Relaxed surfaces of Al2CuAu3 (Pmc21)

Miller indices refer to the conventional cell with roughly a = 3.2 Å, b = 8.6 Å, c = 6.7 Å. A slab's termination, or an adsorbate's site, needn't be the most stable one. Unless it was free, the lattice is the bulk crystal's, which may come from another functional.

A (102) slab (16 Al, 24 Au and 8 Cu atoms), relaxed in r2SCAN with the first 24 atoms held:
48
Lattice="8.5588 0 0 0 9.2976 0 0 0 21.4888" pbc="T T F"
Au 5.551 0.717 5.849
Au 7.238 3.107 5.839
Au 3.008 5.366 5.849
Au 1.321 7.756 5.839
Al 8.351 0.67 5.984
Al 4.233 2.988 6.006
Al 0.207 5.319 5.984
Al 4.326 7.637 6.006
Cu 2.965 0.619 6.139
Au 1.522 2.912 6.06
Cu 5.593 5.267 6.139
Au 7.036 7.56 6.06
Au 1.325 0.875 8.183
Au 7.234 5.523 8.183
Al 8.351 3.046 8.33
Au 5.593 3.099 8.278
Al 0.207 7.695 8.33
Au 2.966 7.748 8.278
Al 4.365 0.699 8.352
Cu 2.997 2.95 8.421
Al 4.193 5.347 8.352
Cu 5.562 7.599 8.421
Au 7.076 0.561 8.484
Au 1.483 5.21 8.484
Au 1.363 3.095 10.55
Au 7.196 7.744 10.55
Au 2.987 0.692 10.578
Au 5.571 5.341 10.578
Al 0.174 0.637 10.724
Cu 5.594 0.583 10.738
Al 4.321 2.963 10.715
Cu 2.965 5.232 10.738
Al 8.385 5.286 10.724
Al 4.237 7.612 10.715
Au 7.109 2.819 10.773
Au 1.45 7.468 10.773
Al 4.214 0.668 12.996
Au 7.132 0.75 12.979
Al 0.123 2.99 13.014
Cu 5.634 2.965 12.97
Al 4.345 5.317 12.996
Au 1.427 5.398 12.979
Cu 2.925 7.614 12.97
Al 8.436 7.639 13.014
Au 3.025 3.025 13.089
Au 5.534 7.674 13.089
Au 1.431 0.56 13.15
Au 7.128 5.209 13.15

A (102) slab (16 Al, 24 Au and 8 Cu atoms), relaxed in r2SCAN with the first 24 atoms held:
48
Lattice="8.5588 0 0 0 9.2976 0 0 0 21.4888" pbc="T T F"
Au 1.424 0.51 5.849
Au 7.135 5.158 5.849
Au 3.014 2.988 5.943
Au 5.545 7.637 5.943
Al 4.206 0.622 5.992
Au 7.143 0.71 6.041
Al 0.145 2.943 5.989
Cu 5.615 2.914 5.994
Al 4.353 5.271 5.992
Au 1.416 5.359 6.041
Cu 2.944 7.563 5.994
Al 8.414 7.592 5.989
Cu 5.562 0.533 8.245
Au 7.076 2.792 8.183
Cu 2.997 5.182 8.245
Au 1.483 7.441 8.183
Al 0.207 0.628 8.337
Al 4.365 2.93 8.315
Al 8.351 5.277 8.337
Al 4.193 7.579 8.315
Au 2.966 0.682 8.388
Au 5.593 5.331 8.388
Au 1.325 3.106 8.484
Au 7.234 7.755 8.484
Au 7.056 0.603 10.496
Au 1.503 5.251 10.496
Cu 2.972 2.962 10.585
Cu 5.587 7.611 10.585
Al 4.405 0.746 10.671
Al 8.367 3.075 10.726
Au 5.575 3.158 10.685
Al 4.154 5.395 10.671
Al 0.192 7.724 10.726
Au 2.984 7.807 10.685
Au 1.291 0.886 10.812
Au 7.268 5.535 10.812
Cu 2.967 0.652 12.835
Cu 5.592 5.3 12.835
Au 1.514 2.931 12.949
Au 7.045 7.58 12.949
Al 8.344 0.693 13.023
Al 4.245 3.011 12.983
Al 0.215 5.342 13.023
Al 4.313 7.66 12.983
Au 5.555 0.732 13.161
Au 7.214 3.133 13.166
Au 3.004 5.381 13.161
Au 1.345 7.782 13.166

A (102) slab with H added as an adsorbate (16 Al, 24 Au, 8 Cu and 1 H atoms), relaxed in r2SCAN with the first 24 atoms held:
49
Lattice="8.5588 0 0 0 9.2976 0 0 0 21.4888" pbc="T T F"
Au 1.424 0.51 5.849
Au 7.135 5.158 5.849
Au 3.014 2.988 5.943
Au 5.545 7.637 5.943
Al 4.206 0.622 5.992
Au 7.143 0.71 6.041
Al 0.145 2.943 5.989
Cu 5.615 2.914 5.994
Al 4.353 5.271 5.992
Au 1.416 5.359 6.041
Cu 2.944 7.563 5.994
Al 8.414 7.592 5.989
Cu 5.562 0.533 8.245
Au 7.076 2.792 8.183
Cu 2.997 5.182 8.245
Au 1.483 7.441 8.183
Al 0.207 0.628 8.337
Al 4.365 2.93 8.315
Al 8.351 5.277 8.337
Al 4.193 7.579 8.315
Au 2.966 0.682 8.388
Au 5.593 5.331 8.388
Au 1.325 3.106 8.484
Au 7.234 7.755 8.484
Au 7.064 0.59 10.483
Au 1.482 5.25 10.485
Cu 2.978 3.007 10.572
Cu 5.565 7.638 10.555
Al 4.338 0.747 10.745
Au 5.578 3.127 10.675
Al 8.355 3.082 10.704
Al 4.169 5.393 10.673
Au 2.955 7.789 10.718
Au 1.327 0.907 10.824
Au 7.239 5.549 10.786
Al 0.219 7.729 10.77
Au 1.519 3.021 12.887
Cu 5.604 5.343 12.861
Au 7.039 7.638 12.887
Cu 2.936 0.672 12.99
Al 8.307 0.779 12.984
Al 4.231 3.073 12.957
Al 0.218 5.453 12.984
Al 4.376 7.698 12.951
Au 5.558 0.803 13.146
Au 7.234 3.218 13.143
Au 3.005 5.469 13.134
Au 1.274 7.877 13.343
H 2.274 9.044 14.223

A (102) slab with H added as an adsorbate (16 Al, 24 Au, 8 Cu and 1 H atoms), relaxed in r2SCAN with the first 24 atoms held:
49
Lattice="8.5588 0 0 0 9.2976 0 0 0 21.4888" pbc="T T F"
Au 5.551 0.717 5.849
Au 7.238 3.107 5.839
Au 3.008 5.366 5.849
Au 1.321 7.756 5.839
Al 8.351 0.67 5.984
Al 4.233 2.988 6.006
Al 0.207 5.319 5.984
Al 4.326 7.637 6.006
Cu 2.965 0.619 6.139
Au 1.522 2.912 6.06
Cu 5.593 5.267 6.139
Au 7.036 7.56 6.06
Au 1.325 0.875 8.183
Au 7.234 5.523 8.183
Al 8.351 3.046 8.33
Au 5.593 3.099 8.278
Al 0.207 7.695 8.33
Au 2.966 7.748 8.278
Al 4.365 0.699 8.352
Cu 2.997 2.95 8.421
Al 4.193 5.347 8.352
Cu 5.562 7.599 8.421
Au 7.076 0.561 8.484
Au 1.483 5.21 8.484
Au 1.343 3.08 10.537
Au 7.213 7.729 10.525
Au 2.967 0.656 10.636
Au 5.58 5.318 10.581
Cu 5.576 0.53 10.688
Al 0.195 0.606 10.748
Al 4.328 2.927 10.705
Cu 2.975 5.17 10.709
Al 8.367 5.254 10.713
Al 4.21 7.569 10.742
Au 7.091 2.77 10.76
Au 1.468 7.421 10.783
Au 7.057 0.669 12.946
Au 1.454 5.318 12.941
Al 4.314 0.612 12.978
Al 0.107 2.896 12.996
Au 3.006 2.909 13.05
Cu 5.629 2.928 13.002
Al 4.313 5.225 12.975
Al 8.394 7.523 12.99
Cu 2.915 7.575 13.049
Au 5.558 7.536 13.066
Au 7.158 5.106 13.155
Au 1.289 0.487 13.262
H 2.754 8.967 13.992

A (102) slab with H added as an adsorbate (16 Al, 24 Au, 8 Cu and 1 H atoms), relaxed in r2SCAN with the first 24 atoms held:
49
Lattice="8.5588 0 0 0 9.2976 0 0 0 21.4888" pbc="T T F"
Au 5.551 0.717 5.849
Au 7.238 3.107 5.839
Au 3.008 5.366 5.849
Au 1.321 7.756 5.839
Al 8.351 0.67 5.984
Al 4.233 2.988 6.006
Al 0.207 5.319 5.984
Al 4.326 7.637 6.006
Cu 2.965 0.619 6.139
Au 1.522 2.912 6.06
Cu 5.593 5.267 6.139
Au 7.036 7.56 6.06
Au 1.325 0.875 8.183
Au 7.234 5.523 8.183
Al 8.351 3.046 8.33
Au 5.593 3.099 8.278
Al 0.207 7.695 8.33
Au 2.966 7.748 8.278
Al 4.365 0.699 8.352
Cu 2.997 2.95 8.421
Al 4.193 5.347 8.352
Cu 5.562 7.599 8.421
Au 7.076 0.561 8.484
Au 1.483 5.21 8.484
Au 2.957 0.671 10.591
Au 1.352 3.113 10.562
Au 5.6 5.338 10.617
Au 7.196 7.768 10.606
Al 0.199 0.633 10.714
Cu 5.561 0.573 10.728
Au 7.098 2.772 10.721
Al 4.312 2.945 10.71
Cu 2.992 5.204 10.707
Al 8.335 5.27 10.726
Au 1.457 7.415 10.716
Al 4.248 7.6 10.742
Au 7.119 0.703 12.916
Au 1.411 5.361 12.922
Al 4.2 0.659 12.988
Cu 5.634 2.928 12.962
Al 0.07 2.958 13.008
Al 4.299 5.27 12.972
Cu 2.852 7.619 12.989
Al 0.059 7.687 13.002
Au 3.015 3.006 13.108
Au 1.431 0.612 13.205
Au 5.443 7.653 13.178
Au 7.115 5.097 13.258
H 7.058 6.916 13.848

A (102) slab with CO added as an adsorbate (16 Al, 24 Au, 1 C, 8 Cu and 1 O atoms), relaxed in r2SCAN with the first 24 atoms held:
50
Lattice="8.5588 0 0 0 9.2976 0 0 0 21.4888" pbc="T T F"
Au 5.551 0.717 5.849
Au 7.238 3.107 5.839
Au 3.008 5.366 5.849
Au 1.321 7.756 5.839
Al 8.351 0.67 5.984
Al 4.233 2.988 6.006
Al 0.207 5.319 5.984
Al 4.326 7.637 6.006
Cu 2.965 0.619 6.139
Au 1.522 2.912 6.06
Cu 5.593 5.267 6.139
Au 7.036 7.56 6.06
Au 1.325 0.875 8.183
Au 7.234 5.523 8.183
Al 8.351 3.046 8.33
Au 5.593 3.099 8.278
Al 0.207 7.695 8.33
Au 2.966 7.748 8.278
Al 4.365 0.699 8.352
Cu 2.997 2.95 8.421
Al 4.193 5.347 8.352
Cu 5.562 7.599 8.421
Au 7.076 0.561 8.484
Au 1.483 5.21 8.484
Au 7.229 7.742 10.506
Au 2.997 0.722 10.562
Au 1.347 3.105 10.556
Au 5.571 5.375 10.562
Al 0.161 0.648 10.682
Cu 5.603 0.562 10.718
Al 4.336 2.98 10.712
Cu 2.964 5.227 10.744
Al 8.381 5.299 10.696
Au 7.087 2.825 10.76
Al 4.186 7.617 10.809
Au 1.509 7.496 10.89
Al 4.252 0.65 12.944
Au 1.369 5.292 12.926
Au 7.129 0.707 12.971
Al 0.071 2.944 13.007
Cu 5.659 2.918 13.004
Al 4.391 5.243 12.968
Al 8.334 7.583 12.955
Au 1.413 0.585 13.075
Au 3.047 2.993 13.083
Au 5.549 7.642 13.068
Au 7.098 5.168 13.16
Cu 2.912 7.521 13.242
C 2.498 7.478 15.05
O 2.323 7.471 16.174

A (102) slab with CO added as an adsorbate (16 Al, 24 Au, 1 C, 8 Cu and 1 O atoms), relaxed in r2SCAN with the first 24 atoms held:
50
Lattice="8.5588 0 0 0 9.2976 0 0 0 21.4888" pbc="T T F"
Au 1.424 0.51 5.849
Au 7.135 5.158 5.849
Au 3.014 2.988 5.943
Au 5.545 7.637 5.943
Al 4.206 0.622 5.992
Au 7.143 0.71 6.041
Al 0.145 2.943 5.989
Cu 5.615 2.914 5.994
Al 4.353 5.271 5.992
Au 1.416 5.359 6.041
Cu 2.944 7.563 5.994
Al 8.414 7.592 5.989
Cu 5.562 0.533 8.245
Au 7.076 2.792 8.183
Cu 2.997 5.182 8.245
Au 1.483 7.441 8.183
Al 0.207 0.628 8.337
Al 4.365 2.93 8.315
Al 8.351 5.277 8.337
Al 4.193 7.579 8.315
Au 2.966 0.682 8.388
Au 5.593 5.331 8.388
Au 1.325 3.106 8.484
Au 7.234 7.755 8.484
Au 7.1 0.615 10.461
Au 1.47 5.242 10.509
Cu 2.975 3.02 10.574
Cu 5.586 7.68 10.564
Au 5.579 3.103 10.666
Al 8.37 3.053 10.715
Al 4.199 5.383 10.682
Al 0.182 7.723 10.688
Au 2.981 7.744 10.68
Al 4.292 0.745 10.789
Au 7.217 5.534 10.784
Au 1.406 0.861 10.917
Al 8.266 0.709 12.934
Au 1.486 3.036 12.889
Cu 5.641 5.303 12.903
Al 4.362 7.645 12.927
Au 7.04 7.591 12.93
Al 4.276 3.061 12.96
Al 0.128 5.346 13.014
Au 5.547 0.732 13.123
Au 1.308 7.705 13.109
Cu 2.915 0.715 13.184
Au 7.185 3.13 13.178
Au 3.043 5.403 13.156
C 2.464 0.585 14.982
O 2.292 0.53 16.105
